Relaxed structures from a DFT study of these cases:
- the reaction O-H* + Ru(EtCp)2 → O-Ru(EtCp)* + EtCpH (Ru(EtCp)2 = bis(ethylcyclopentadienyl)ruthenium) at a full inhibitor layer of (dimethylamino)trimethylsilane (bound by SiMe3(NMe2) + H* → SiC3H9* + C2H7N; 2.0 per nm²), less one molecule per cell, on β-Si3N4(0001) with 6.0 OH and 6.0 NH per nm²
- bis(ethylcyclopentadienyl)ruthenium adsorbed on a full inhibitor layer of (dimethylamino)trimethylsilane (bound by SiMe3(NMe2) + H* → SiC3H9* + C2H7N; 2.0 per nm²), less one molecule per cell, on β-Si3N4(0001) with 6.0 OH and 6.0 NH per nm²
- the reaction O-[C3H9Si]* + Ru(EtCp)2 → O-Ru(EtCp)* + [C3H9Si]EtCp (Ru(EtCp)2 = bis(ethylcyclopentadienyl)ruthenium) at a full inhibitor layer of (dimethylamino)trimethylsilane (bound by SiMe3(NMe2) + H* → SiC3H9* + C2H7N; 2.0 per nm²), less one molecule per cell, on β-Si3N4(0001) with 6.0 OH and 6.0 NH per nm²
- the reaction O-[C3H9Si]* + Ru(EtCp)2 → O-Ru(EtCp)* + [C3H9Si]EtCp (Ru(EtCp)2 = bis(ethylcyclopentadienyl)ruthenium) at a full inhibitor layer of (dimethylamino)trimethylsilane (bound by SiMe3(NMe2) + H* → SiC3H9* + C2H7N; 2.0 per nm²) on β-Si3N4(0001) with 6.0 OH and 6.0 NH per nm²
- the reaction O-H* + Ru(EtCp)2 → O-Ru(EtCp)* + EtCpH (Ru(EtCp)2 = bis(ethylcyclopentadienyl)ruthenium) at a full inhibitor layer of (dimethylamino)trimethylsilane (bound by SiMe3(NMe2) + H* → SiC3H9* + C2H7N; 2.0 per nm²) on β-Si3N4(0001) with 6.0 OH and 6.0 NH per nm²
- bis(ethylcyclopentadienyl)ruthenium adsorbed on a full inhibitor layer of (dimethylamino)trimethylsilane (bound by SiMe3(NMe2) + H* → SiC3H9* + C2H7N; 2.0 per nm²) on β-Si3N4(0001) with 6.0 OH and 6.0 NH per nm²

They can include metastable forms and reference structures, such as a clean host or a free molecule. Learned potentials proposed many of the starting structures, and made any amorphous part.

A slab (C20H70N60O9RuSi47), relaxed in r2SCAN+rVV10 with the first 60 atoms held:
207
Lattice="13.1581 0 0 -6.5791 11.3953 0 0 0 27.5" pbc="T T F"
H 10.907 0.976 6
H 6.859 1.361 6
H 1.971 1.461 6
H 4.328 4.775 6
H 0.28 5.159 6
H 8.55 5.26 6
H -2.251 8.573 6
H 6.859 8.958 6
H 1.971 9.058 6
H 4.546 1.866 6.36
H -0.657 2.727 6.36
H 9.269 3.005 6.359
H -2.033 5.664 6.36
H 5.922 6.525 6.36
H 2.689 6.803 6.359
H 4.546 9.463 6.36
H -0.657 10.323 6.36
H -3.89 10.602 6.359
N 8.772 0 7.197
Si 10.487 0.212 7.197
Si 7.731 1.379 7.197
Si 1.52 2.207 7.197
N -0.203 2.392 7.197
N 4.609 2.426 7.197
N 8.752 2.779 7.197
N 2.193 3.798 7.197
Si 3.908 4.011 7.197
Si 1.152 5.177 7.197
Si 8.099 6.006 7.197
N -1.97 6.225 7.197
N 6.376 6.191 7.197
N 2.173 6.577 7.197
N -4.386 7.597 7.197
Si -2.672 7.809 7.197
Si 7.731 8.975 7.197
Si 1.52 9.804 7.197
N -0.203 9.989 7.197
N 4.609 10.023 7.197
N -4.406 10.375 7.197
N 4.386 0 8.649
N 10.985 1.02 8.649
N 1.97 1.372 8.649
N 6.783 1.406 8.649
Si 5.059 1.591 8.649
Si -1.152 2.42 8.649
Si 9.251 3.586 8.649
N -2.193 3.799 8.649
N 4.406 4.818 8.649
N 0.203 5.205 8.649
N 8.549 5.171 8.649
Si -1.52 5.389 8.649
Si 5.427 6.218 8.649
Si 2.672 7.384 8.649
N 4.386 7.597 8.649
N -2.173 8.617 8.649
N 1.97 8.969 8.649
N 6.782 9.003 8.649
Si 5.059 9.188 8.649
Si -1.152 10.017 8.649
Si -3.908 11.183 8.649
N 8.769 0.002 10.114
Si 10.49 0.199 10.101
Si 7.738 1.391 10.098
Si 1.507 2.208 10.096
N -0.219 2.389 10.1
N 4.616 2.41 10.104
N 8.765 2.789 10.096
N 2.189 3.799 10.117
Si 3.909 3.997 10.095
Si 1.158 5.189 10.098
Si 8.09 6.009 10.094
N -1.961 6.21 10.104
N 6.363 6.191 10.098
N 2.182 6.588 10.094
N -4.387 7.6 10.116
Si -2.667 7.798 10.102
Si 7.738 8.988 10.1
Si 1.507 9.807 10.094
N -0.22 9.99 10.099
N 4.617 10.008 10.104
N -4.394 10.388 10.097
N 1.973 1.383 11.54
N 4.396 4.802 11.543
N 8.567 5.184 11.533
N 1.971 8.978 11.535
N 10.981 0.999 11.558
N 6.798 1.432 11.551
Si 5.079 1.588 11.571
Si -1.158 2.397 11.566
Si 9.251 3.602 11.553
N 0.217 5.224 11.55
Si -1.503 5.381 11.567
Si 5.422 6.199 11.562
Si 2.668 7.399 11.553
N -2.174 8.598 11.558
N 6.798 9.024 11.552
Si 5.078 9.178 11.569
Si -1.157 9.999 11.567
Si -3.909 11.198 11.557
N 4.389 -0.001 11.671
N -2.189 3.792 11.668
N 4.386 7.592 11.661
N -0.14 2.382 12.929
N 6.449 6.184 12.914
N -0.136 9.99 12.927
Si 10.482 0.224 13.023
Si 7.729 1.339 13.015
Si 1.54 2.21 13.004
N 4.581 2.455 12.991
N 8.754 2.73 12.963
Si 3.889 4.031 13.001
Si 1.145 5.144 13.015
Si 8.125 6.012 12.997
N -1.996 6.244 12.99
N 2.171 6.528 12.957
Si -2.676 7.825 13.024
Si 7.725 8.937 13.021
Si 1.544 9.807 13
N 4.585 10.041 12.99
N -4.407 10.325 12.96
N -4.375 7.59 13.144
N 2.203 11.386 13.137
N 2.195 3.789 13.154
H 4.085 1.825 13.622
H 9.543 2.632 13.599
H -2.498 5.617 13.621
H 2.967 6.42 13.586
H 4.084 9.414 13.622
H -3.626 10.244 13.608
H -0.591 2.724 13.768
H 5.96 6.312 13.791
H -0.578 10.354 13.762
H 8.479 4.207 14.147
H 1.863 0.427 14.205
H 6.034 1.955 14.24
O 4.365 5.024 14.202
H -0.568 5.769 14.182
H 1.89 8.02 14.2
H 6.02 9.571 14.193
O 10.933 1.107 14.308
O 6.776 1.334 14.341
O 2.066 1.374 14.315
O 0.182 5.163 14.336
O 8.634 5.159 14.303
O -2.216 8.704 14.306
O 2.074 8.971 14.306
O 6.771 8.968 14.346
H 4.231 4.839 15.152
H 6.477 4.105 15.465
H 4.664 7.45 15.574
H 2.38 5.997 15.894
Si 10.918 1.145 15.971
H -1.644 3.561 16
Si -2.19 8.753 15.967
H -1.39 11.108 16.004
H 9.757 3.345 16.076
H 0.27 8.501 16.135
H -3.159 11.046 16.054
H 0.228 1.088 16.167
H 4.276 2.665 16.183
H 8.543 0.529 16.285
H -3.668 6.793 16.284
H -0.525 6.931 16.302
H -4.605 8.281 16.288
H 2.981 10.484 16.26
H 6.136 10.854 16.292
C 10.714 2.944 16.422
C -2.246 10.563 16.414
C 6.123 3.928 16.469
C 4.229 7.127 16.51
C 9.505 0.123 16.611
C 12.558 0.503 16.575
C -3.667 7.832 16.626
C -0.598 7.991 16.561
C 3.036 6.354 16.677
C 4.957 3.185 16.844
H 0.681 4.709 16.889
H 10.74 3.075 17.508
Ru 4.731 5.251 17.531
H -2.22 10.695 17.499
H 1.848 3.591 17.589
H -0.525 8.068 17.65
H 9.513 0.103 17.705
H 12.613 0.56 17.666
C 6.744 4.405 17.66
H 7.637 5.011 17.693
H -3.665 7.828 17.72
C 1.076 4.325 17.832
C 4.75 7.414 17.807
H 5.646 7.98 18.013
C 2.814 6.15 18.076
C 4.867 3.211 18.27
H 0.263 3.813 18.349
C 1.651 5.442 18.696
C 5.97 3.969 18.784
C 3.879 6.814 18.77
H 4.101 2.736 18.867
H 0.865 6.18 18.904
H 1.963 5.046 19.667
H 4 6.843 19.843
H 8.134 5.305 20.041
H 6.686 6.31 20.08
C 6.282 4.189 20.232
C 7.148 5.413 20.497
H 6.787 3.295 20.62
H 5.34 4.267 20.784
H 7.294 5.563 21.568

A slab (C20H70N60O9RuSi47), relaxed in r2SCAN+rVV10 with the first 60 atoms held:
207
Lattice="13.1581 0 0 -6.5791 11.3953 0 0 0 27.5" pbc="T T F"
H 10.907 0.976 6
H 6.859 1.361 6
H 1.971 1.461 6
H 4.328 4.775 6
H 0.28 5.159 6
H 8.55 5.26 6
H -2.251 8.573 6
H 6.859 8.958 6
H 1.971 9.058 6
H 4.546 1.866 6.36
H -0.657 2.727 6.36
H 9.269 3.005 6.359
H -2.033 5.664 6.36
H 5.922 6.525 6.36
H 2.689 6.803 6.359
H 4.546 9.463 6.36
H -0.657 10.323 6.36
H -3.89 10.602 6.359
N 8.772 0 7.197
Si 10.487 0.212 7.197
Si 7.731 1.379 7.197
Si 1.52 2.207 7.197
N -0.203 2.392 7.197
N 4.609 2.426 7.197
N 8.752 2.779 7.197
N 2.193 3.798 7.197
Si 3.908 4.011 7.197
Si 1.152 5.177 7.197
Si 8.099 6.006 7.197
N -1.97 6.225 7.197
N 6.376 6.191 7.197
N 2.173 6.577 7.197
N -4.386 7.597 7.197
Si -2.672 7.809 7.197
Si 7.731 8.975 7.197
Si 1.52 9.804 7.197
N -0.203 9.989 7.197
N 4.609 10.023 7.197
N -4.406 10.375 7.197
N 4.386 0 8.649
N 10.985 1.02 8.649
N 1.97 1.372 8.649
N 6.783 1.406 8.649
Si 5.059 1.591 8.649
Si -1.152 2.42 8.649
Si 9.251 3.586 8.649
N -2.193 3.799 8.649
N 4.406 4.818 8.649
N 0.203 5.205 8.649
N 8.549 5.171 8.649
Si -1.52 5.389 8.649
Si 5.427 6.218 8.649
Si 2.672 7.384 8.649
N 4.386 7.597 8.649
N -2.173 8.617 8.649
N 1.97 8.969 8.649
N 6.782 9.003 8.649
Si 5.059 9.188 8.649
Si -1.152 10.017 8.649
Si -3.908 11.183 8.649
N 8.769 0.002 10.117
Si 10.49 0.199 10.102
Si 7.738 1.391 10.098
Si 1.506 2.209 10.095
N -0.22 2.39 10.1
N 4.615 2.411 10.102
N 8.765 2.79 10.097
N 2.189 3.799 10.119
Si 3.909 3.998 10.097
Si 1.158 5.189 10.099
Si 8.09 6.008 10.094
N -1.96 6.21 10.104
N 6.362 6.189 10.1
N 2.184 6.587 10.095
N -4.388 7.6 10.117
Si -2.668 7.797 10.101
Si 7.737 8.988 10.099
Si 1.508 9.807 10.094
N -0.219 9.991 10.098
N 4.616 10.007 10.104
N -4.395 10.387 10.095
N 1.97 1.382 11.538
N 4.395 4.798 11.55
N 8.574 5.188 11.533
N 1.974 8.978 11.534
N 10.98 0.999 11.558
N 6.797 1.434 11.551
Si 5.079 1.586 11.566
Si -1.159 2.397 11.567
Si 9.252 3.603 11.554
N 0.218 5.224 11.553
Si -1.501 5.384 11.569
Si 5.424 6.195 11.568
Si 2.669 7.398 11.554
N -2.177 8.6 11.554
N 6.797 9.021 11.551
Si 5.076 9.177 11.569
Si -1.159 10 11.563
Si -3.91 11.198 11.554
N 4.387 -0.001 11.664
N -2.188 3.794 11.669
N 4.387 7.589 11.665
N -0.143 2.385 12.931
N 6.454 6.173 12.919
N -0.139 9.992 12.92
Si 10.476 0.225 13.023
Si 7.726 1.343 13.016
Si 1.537 2.206 13.004
N 4.575 2.446 12.988
N 8.755 2.731 12.962
Si 3.887 4.022 13.006
Si 1.146 5.143 13.019
Si 8.132 6.013 12.998
N -1.993 6.251 12.989
N 2.173 6.525 12.957
Si -2.675 7.831 13.021
Si 7.724 8.939 13.018
Si 1.54 9.809 12.997
N 4.577 10.04 12.989
N -4.405 10.323 12.955
N 2.198 11.387 13.136
N 2.193 3.785 13.157
N -4.374 7.593 13.151
H 4.07 1.811 13.608
H 9.541 2.637 13.603
H -2.486 5.626 13.629
H 2.962 6.426 13.595
H 4.076 9.416 13.624
H -3.628 10.243 13.608
H -0.592 2.731 13.769
H 5.968 6.254 13.804
H -0.587 10.308 13.77
H 1.857 0.417 14.197
H 6.016 1.956 14.211
H 8.491 4.219 14.173
O 4.372 5.005 14.21
H -0.561 5.766 14.203
H 1.884 8.019 14.195
H 6.005 9.57 14.176
O 10.924 1.108 14.306
O 2.067 1.363 14.308
O 6.77 1.355 14.341
O 0.191 5.163 14.346
O 8.652 5.172 14.307
O -2.208 8.724 14.295
O 2.059 8.971 14.304
O 6.762 8.975 14.336
H 4.691 7.474 15.015
H 4.302 4.862 15.168
H 6.507 4.098 15.514
H 4.292 2.632 15.759
Si 10.926 1.116 15.971
H -1.774 3.559 15.981
H 2.511 6.202 16.049
Si -2.193 8.743 15.956
H 0.233 1.183 16.119
H -2.897 6.377 16.14
C 4.416 7.406 16.056
H 0.225 9.321 16.118
H -0.772 10.773 16.053
H 9.651 3.244 16.173
H -4.652 9.047 16.167
H -3.817 10.605 16.211
H 6.234 10.915 16.181
H 8.591 0.361 16.279
H -1.141 6.515 16.312
H 3.112 10.378 16.282
C 12.606 0.538 16.522
C 10.651 2.897 16.452
C -3.762 9.561 16.539
C -0.718 9.757 16.46
C 9.573 0.018 16.615
C 6.34 4.248 16.57
C 3.28 6.728 16.601
C -2.094 6.985 16.568
C 4.305 2.628 16.853
H 2.25 1.986 17.035
H 2.457 3.741 17.004
H 6.029 8.596 17.035
H 4.68 1.636 17.136
H 8.014 5.613 17.134
C 5.124 8.017 17.132
C 5.287 3.65 17.338
C 2.885 2.806 17.372
C 7.145 5.047 17.432
Ru 5.11 5.853 17.439
H 10.742 3.03 17.533
H -0.664 9.851 17.549
H 12.689 0.545 17.613
H -3.808 9.568 17.632
H 9.575 0.016 17.709
H -2.193 6.944 17.656
C 3.283 6.911 18.021
H 0.608 7.588 18.033
C 4.425 7.714 18.339
H 2.86 2.833 18.464
C 5.451 4.097 18.688
C 6.595 4.952 18.746
H 1.834 5.493 18.656
C 2.215 6.47 18.966
C 1.064 7.477 19.018
H 4.706 8.03 19.333
H 1.421 8.462 19.327
H 4.83 3.819 19.525
H 6.978 5.438 19.63
H 0.29 7.156 19.718
H 2.645 6.339 19.963

A slab (C6H52N60O9Si47), relaxed in r2SCAN+rVV10 with the first 60 atoms held:
174
Lattice="13.1581 0 0 -6.5791 11.3953 0 0 0 25" pbc="T T F"
H 10.907 0.976 6
H 6.859 1.361 6
H 1.971 1.461 6
H 4.328 4.775 6
H 0.28 5.159 6
H 8.55 5.26 6
H -2.251 8.573 6
H 6.859 8.958 6
H 1.971 9.058 6
H 4.546 1.866 6.36
H -0.657 2.727 6.36
H 9.269 3.005 6.359
H -2.033 5.664 6.36
H 5.922 6.525 6.36
H 2.689 6.803 6.359
H 4.546 9.463 6.36
H -0.657 10.323 6.36
H -3.89 10.602 6.359
N 8.772 0 7.197
Si 10.487 0.212 7.197
Si 7.731 1.379 7.197
Si 1.52 2.207 7.197
N -0.203 2.392 7.197
N 4.609 2.426 7.197
N 8.752 2.779 7.197
N 2.193 3.798 7.197
Si 3.908 4.011 7.197
Si 1.152 5.177 7.197
Si 8.099 6.006 7.197
N -1.97 6.225 7.197
N 6.376 6.191 7.197
N 2.173 6.577 7.197
N -4.386 7.597 7.197
Si -2.672 7.809 7.197
Si 7.731 8.975 7.197
Si 1.52 9.804 7.197
N -0.203 9.989 7.197
N 4.609 10.023 7.197
N -4.406 10.375 7.197
N 4.386 0 8.649
N 10.985 1.02 8.649
N 1.97 1.372 8.649
N 6.783 1.406 8.649
Si 5.059 1.591 8.649
Si -1.152 2.42 8.649
Si 9.251 3.586 8.649
N -2.193 3.799 8.649
N 4.406 4.818 8.649
N 0.203 5.205 8.649
N 8.549 5.171 8.649
Si -1.52 5.389 8.649
Si 5.427 6.218 8.649
Si 2.672 7.384 8.649
N 4.386 7.597 8.649
N -2.173 8.617 8.649
N 1.97 8.969 8.649
N 6.782 9.003 8.649
Si 5.059 9.188 8.649
Si -1.152 10.017 8.649
Si -3.908 11.183 8.649
N 8.77 0.002 10.116
Si 10.49 0.2 10.102
Si 7.739 1.391 10.099
Si 1.507 2.208 10.097
N -0.219 2.392 10.1
N 4.617 2.41 10.103
N 8.764 2.791 10.097
N 2.191 3.799 10.122
Si 3.911 3.997 10.1
Si 1.158 5.189 10.099
Si 8.088 6.008 10.096
N -1.961 6.209 10.104
N 6.361 6.189 10.1
N 2.185 6.587 10.095
N 8.77 7.598 10.116
Si -2.668 7.796 10.102
Si 7.738 8.987 10.099
Si 1.507 9.807 10.095
N -0.22 9.988 10.1
N 4.617 10.008 10.103
N -4.396 10.388 10.097
N 1.972 1.383 11.541
N 8.556 5.184 11.539
N 1.975 8.979 11.535
N 6.797 9.02 11.549
N 10.982 0.999 11.557
N 6.798 1.426 11.55
Si 5.08 1.579 11.566
Si -1.159 2.4 11.567
Si 9.248 3.603 11.557
N 4.401 4.8 11.557
N 0.219 5.227 11.553
Si -1.502 5.384 11.571
Si 5.423 6.201 11.566
Si 2.67 7.401 11.552
N -2.179 8.596 11.557
Si 5.078 9.181 11.567
Si -1.158 9.993 11.568
Si -3.911 11.196 11.559
N -2.191 3.795 11.667
N 4.387 7.593 11.661
N -2.192 11.388 11.666
N -0.138 2.399 12.927
N 6.434 6.174 12.93
N -0.135 9.985 12.925
Si 10.48 0.227 13.025
Si 7.726 1.34 13.018
Si 1.54 2.209 13.007
N 4.577 2.443 12.981
N 8.752 2.727 12.959
Si 3.897 4.017 13.009
Si 1.147 5.144 13.019
Si 8.116 6.007 13.008
N -1.999 6.246 12.992
N 2.18 6.524 12.956
Si -2.681 7.826 13.026
Si 7.721 8.935 13.019
Si 1.545 9.808 13.001
N 4.578 10.041 12.986
N -4.41 10.321 12.959
N 2.201 11.386 13.144
N 2.201 3.79 13.165
N 8.777 7.586 13.152
H 4.094 1.814 13.623
H 9.53 2.652 13.612
H -2.487 5.618 13.633
H 2.965 6.445 13.6
H 4.083 9.413 13.621
H -3.637 10.244 13.617
H -0.59 2.738 13.766
H 5.97 6.425 13.794
H -0.588 10.287 13.777
H 1.853 0.424 14.214
H 6.033 1.983 14.219
H 8.419 4.221 14.208
H -0.564 5.766 14.199
H 1.874 8.015 14.186
H 6.003 9.557 14.182
O 10.942 1.112 14.3
O 2.062 1.371 14.316
O 6.768 1.358 14.34
O 4.379 4.917 14.31
O 0.191 5.167 14.342
O 8.631 5.165 14.315
O -2.213 8.722 14.295
O 6.75 8.948 14.329
O 2.073 8.962 14.303
H 3.902 4.693 15.115
Si 10.956 1.177 15.963
H -1.318 3.504 15.955
H 10.073 3.508 16.02
Si -2.223 8.726 15.961
H -3.129 6.426 16.141
H 0.228 9.095 16.133
H -4.652 9.247 16.137
H -0.636 10.631 16.141
H 0.242 0.861 16.172
H -3.677 10.724 16.185
H 8.524 0.81 16.258
H -1.365 6.421 16.309
H 2.818 10.679 16.304
H 5.989 10.702 16.279
C 10.969 2.994 16.38
C -0.67 9.597 16.499
C -3.723 9.681 16.515
C 9.437 0.33 16.618
C 12.513 0.359 16.568
C -2.277 6.966 16.564
H 11.008 3.142 17.463
H -0.611 9.634 17.59
H -3.783 9.697 17.607
H 9.425 0.353 17.711
H 12.567 0.399 17.659
H -2.376 6.936 17.652

A slab (C20H70N60O9RuSi47), relaxed in r2SCAN+rVV10 with the first 60 atoms held:
207
Lattice="13.1581 0 0 -6.5791 11.3953 0 0 0 27.5" pbc="T T F"
H 10.907 0.976 6
H 6.859 1.361 6
H 1.971 1.461 6
H 4.328 4.775 6
H 0.28 5.159 6
H 8.55 5.26 6
H -2.251 8.573 6
H 6.859 8.958 6
H 1.971 9.058 6
H 4.546 1.866 6.36
H -0.657 2.727 6.36
H 9.269 3.005 6.359
H -2.033 5.664 6.36
H 5.922 6.525 6.36
H 2.689 6.803 6.359
H 4.546 9.463 6.36
H -0.657 10.323 6.36
H -3.89 10.602 6.359
N 8.772 0 7.197
Si 10.487 0.212 7.197
Si 7.731 1.379 7.197
Si 1.52 2.207 7.197
N -0.203 2.392 7.197
N 4.609 2.426 7.197
N 8.752 2.779 7.197
N 2.193 3.798 7.197
Si 3.908 4.011 7.197
Si 1.152 5.177 7.197
Si 8.099 6.006 7.197
N -1.97 6.225 7.197
N 6.376 6.191 7.197
N 2.173 6.577 7.197
N -4.386 7.597 7.197
Si -2.672 7.809 7.197
Si 7.731 8.975 7.197
Si 1.52 9.804 7.197
N -0.203 9.989 7.197
N 4.609 10.023 7.197
N -4.406 10.375 7.197
N 4.386 0 8.649
N 10.985 1.02 8.649
N 1.97 1.372 8.649
N 6.783 1.406 8.649
Si 5.059 1.591 8.649
Si -1.152 2.42 8.649
Si 9.251 3.586 8.649
N -2.193 3.799 8.649
N 4.406 4.818 8.649
N 0.203 5.205 8.649
N 8.549 5.171 8.649
Si -1.52 5.389 8.649
Si 5.427 6.218 8.649
Si 2.672 7.384 8.649
N 4.386 7.597 8.649
N -2.173 8.617 8.649
N 1.97 8.969 8.649
N 6.782 9.003 8.649
Si 5.059 9.188 8.649
Si -1.152 10.017 8.649
Si -3.908 11.183 8.649
Si 10.489 0.199 10.099
Si 7.739 1.391 10.097
Si 1.509 2.213 10.093
N -0.22 2.391 10.098
N 4.617 2.416 10.097
N 8.767 2.79 10.097
N 2.189 3.802 10.121
Si 3.911 4.005 10.12
Si 1.158 5.189 10.101
Si 8.088 6.006 10.097
N -1.96 6.21 10.103
N 6.36 6.192 10.106
N 2.185 6.587 10.096
N 8.77 7.597 10.117
Si -2.668 7.795 10.099
Si 7.738 8.985 10.095
Si 1.507 9.802 10.095
N -0.219 9.983 10.098
N 4.617 10.009 10.102
N -4.395 10.384 10.09
N 2.19 11.394 10.12
N 1.971 1.38 11.532
N 6.8 1.434 11.547
N 8.576 5.191 11.538
N 1.968 8.971 11.537
N 6.797 9.017 11.549
Si -3.899 11.203 11.538
N 10.978 1.001 11.555
Si 5.079 1.59 11.555
Si -1.158 2.4 11.562
Si 9.253 3.606 11.553
N 4.393 4.791 11.586
N 0.22 5.233 11.557
Si -1.5 5.384 11.569
Si 5.416 6.183 11.575
Si 2.674 7.391 11.556
N -2.182 8.594 11.556
Si 5.076 9.174 11.561
Si -1.161 9.996 11.56
N -2.184 11.394 11.645
N -2.188 3.795 11.667
N 4.388 7.59 11.655
N -0.14 2.394 12.922
N -0.144 9.993 12.922
N -4.373 10.318 12.932
Si 10.472 0.223 13.014
Si 7.723 1.345 13.012
Si 1.543 2.211 12.996
N 4.568 2.427 12.974
N 8.758 2.728 12.959
Si 1.155 5.137 13.023
Si 8.094 6.004 13.005
N 6.413 6.142 12.953
N -2.012 6.245 12.989
N 2.193 6.52 12.974
Si -2.697 7.823 13.016
Si 7.729 8.961 13.01
Si 1.534 9.806 12.995
N 4.572 10.04 12.978
Si 3.921 4.035 13.11
N 2.193 11.385 13.15
N 2.2 3.784 13.168
N 8.755 7.586 13.158
H 4.064 1.769 13.567
H 9.544 2.643 13.6
H -2.508 5.615 13.62
H 2.997 6.357 13.587
H 4.071 9.417 13.613
H -3.599 10.242 13.586
H 5.887 5.745 13.742
H -0.584 2.755 13.756
H -0.591 10.333 13.764
H 1.841 0.386 14.136
H 5.981 1.956 14.141
H 1.911 7.976 14.082
H 6.023 9.682 14.124
H 8.423 4.207 14.177
H -0.583 5.775 14.152
O 10.939 1.09 14.304
O 2.03 1.331 14.295
O 6.752 1.38 14.327
O 0.17 5.179 14.33
O 8.6 5.156 14.318
O -2.23 8.715 14.293
O 2.047 8.93 14.284
O 6.788 9.108 14.326
O 4.396 4.87 14.381
H 4.742 7.471 14.478
H 3.97 2.597 15.291
C 4.823 7.364 15.548
H 1.511 3.608 15.802
H 7.012 6.961 15.77
H -1.359 3.458 15.919
Si 10.928 1.133 15.96
Si -2.231 8.724 15.951
H 0.198 0.687 16.117
H 10.04 3.456 16.051
H 0.221 9.084 16.094
H -0.636 10.622 16.142
H 8.483 0.78 16.223
H -3.15 6.428 16.158
C 6.035 7.039 16.216
H -4.659 9.255 16.174
H -3.681 10.723 16.172
H 6.431 3.035 16.286
H -1.384 6.416 16.265
H 2.731 7.713 16.26
H 2.774 10.649 16.297
C 4.161 2.66 16.351
C 10.95 2.949 16.386
H 5.858 10.599 16.381
Ru 4.606 5.366 16.501
C 3.749 7.428 16.475
C -0.668 9.583 16.487
C -3.719 9.688 16.526
C 9.39 0.304 16.602
C 12.457 0.277 16.586
C -2.284 6.963 16.559
C 5.475 3.312 16.709
H 4.069 1.638 16.759
C 1.743 3.603 16.868
C 3.225 3.634 17.037
H 1.378 2.635 17.245
H 1.345 5.702 17.159
H -0.065 4.672 17.382
H 11.03 3.107 17.465
C 1.007 4.742 17.557
C 5.699 6.888 17.591
H -0.593 9.604 17.579
H -3.753 9.726 17.619
H 9.364 0.34 17.695
H 12.555 0.403 17.669
H -2.343 6.926 17.65
C 4.291 7.13 17.764
C 5.32 3.956 17.953
C 3.913 4.165 18.152
H 6.39 6.661 18.39
H 6.107 4.26 18.627
H 1.168 4.738 18.638
H 2.864 9.295 18.678
H 3.469 4.664 19
H 2.574 6.838 18.991
C 3.571 7.281 19.063
C 3.445 8.762 19.432
H 4.427 9.236 19.491
H 4.11 6.745 19.851
H 2.947 8.881 20.396
